Relaxed structures: W3GaAl3Ge2

One point defect at a time was put into W3GaAl3Ge2: Al vacancy (next to 3 Ga, 2 Ge and 5 W); C interstitial. The perfect cell has 27 atoms. Its lattice was held, and the atoms relaxed.

A neutral Al vacancy (next to 3 Ga, 2 Ge and 5 W) in W3GaAl3Ge2 (C2), 27-atom cell, relaxed in r2SCAN:
{"group": "C2", "cell": {"a": 14.167, "b": 8.356, "c": 8.26, "beta": 124.3}, "sites": [["Al", "4c", 0.0346, 0.229, 0.2425], ["Al", "4c", 0.132, 0.7333, 0.0986], ["Al", "4c", 0.1686, 0.5042, 0.8362], ["Al", "4c", 0.1998, 0.7294, 0.5688], ["Ga", "2b", 0, 0.6861, 0.5], ["Ga", "4c", 0.1613, 0.1675, 0.8221], ["Ge", "4c", 0.0338, 0.9002, 0.2506], ["Ge", "4c", 0.1292, 0.3943, 0.0922], ["Ge", "4c", 0.2029, 0.3947, 0.5735], ["W", "2b", 0, 0.3527, 0.5], ["W", "4c", 0.038, 0.5588, 0.2413], ["W", "4c", 0.1253, 0.061, 0.0904], ["W", "4c", 0.1689, 0.8431, 0.8356], ["W", "4c", 0.2047, 0.0589, 0.5737]]}

A neutral Al vacancy (next to 3 Ga, 2 Ge and 5 W) in W3GaAl3Ge2 (C2), 27-atom cell, relaxed in PBEsol:
{"group": "C2", "cell": {"a": 14.138, "b": 8.333, "c": 8.245, "beta": 124.34}, "sites": [["Al", "4c", 0.0351, 0.2289, 0.2433], ["Al", "4c", 0.1314, 0.7332, 0.0974], ["Al", "4c", 0.1685, 0.505, 0.8362], ["Al", "4c", 0.2004, 0.7288, 0.57], ["Ga", "2b", 0, 0.6866, 0.5], ["Ga", "4c", 0.1609, 0.1673, 0.8215], ["Ge", "4c", 0.034, 0.9006, 0.2518], ["Ge", "4c", 0.129, 0.3943, 0.0918], ["Ge", "4c", 0.2033, 0.3944, 0.574], ["W", "2b", 0, 0.3531, 0.5], ["W", "4c", 0.0381, 0.5589, 0.2417], ["W", "4c", 0.1252, 0.0609, 0.0901], ["W", "4c", 0.1689, 0.8434, 0.8353], ["W", "4c", 0.2048, 0.0586, 0.5741]]}

A neutral C interstitial in W3GaAl3Ge2 (C2), 27-atom cell, relaxed in r2SCAN:
28
Lattice="2.3802 -4.178 6.6715 2.3802 4.178 6.6715 -4.8625 0 6.677" pbc="T T T"
W 1.109 -1.933 4.42
Ge -1.301 -0.548 4.447
Al 1.115 0.84 4.474
Al -2.473 -1.202 6.626
Ga 0.011 -2.761 6.67
Al 2.342 -1.388 6.682
W -0.04 -0.005 6.678
Ga -2.446 1.374 6.674
Ga 2.333 1.415 6.66
W 2.367 4.169 6.679
Al 1.196 -3.348 8.892
Ge -3.629 -0.495 8.916
Ge 1.268 -0.529 8.885
Al -1.215 0.847 8.871
W 1.251 2.234 8.929
W -1.109 -1.815 9.003
Al -1.298 -3.349 11.149
W 1.077 -1.945 11.091
Ge -1.422 -0.5 11.142
Al 1.1 0.797 11.128
W -1.345 2.21 11.096
Ge 3.483 -0.552 11.15
Al 2.34 -1.388 13.334
W -0.14 -0.142 13.278
C 0.339 1.299 14.407
W -1.208 -1.925 15.601
Ge 1.229 -0.636 15.58
Al -1.317 0.777 15.589

A neutral C interstitial in W3GaAl3Ge2 (C2), 27-atom cell, relaxed in PBEsol:
28
Lattice="2.373 -4.1667 6.6589 2.373 4.1667 6.6589 -4.8518 0 6.6658" pbc="T T T"
W 1.101 -1.928 4.412
Ge -1.303 -0.543 4.438
Al 1.103 0.842 4.467
Al -2.467 -1.215 6.619
Ga 2.333 1.407 6.649
Ga 0.007 -2.752 6.657
Al 2.333 -1.39 6.669
W -0.042 -0.004 6.667
Ga -2.444 1.364 6.663
W 2.358 4.153 6.666
Al 1.199 -3.335 8.875
Ge -3.615 -0.499 8.9
Ge 1.265 -0.523 8.87
Al -1.209 0.85 8.856
W 1.246 2.232 8.909
W -1.1 -1.804 8.991
Al -1.307 -3.335 11.13
W 1.065 -1.936 11.073
Ge -1.431 -0.493 11.12
Ge 3.468 -0.548 11.126
Al 1.086 0.803 11.108
W -1.346 2.209 11.078
W -0.144 -0.153 13.247
Al 2.333 -1.39 13.308
C 0.365 1.274 14.384
W -1.211 -1.921 15.571
Ge 1.218 -0.627 15.55
Al -1.308 0.782 15.556
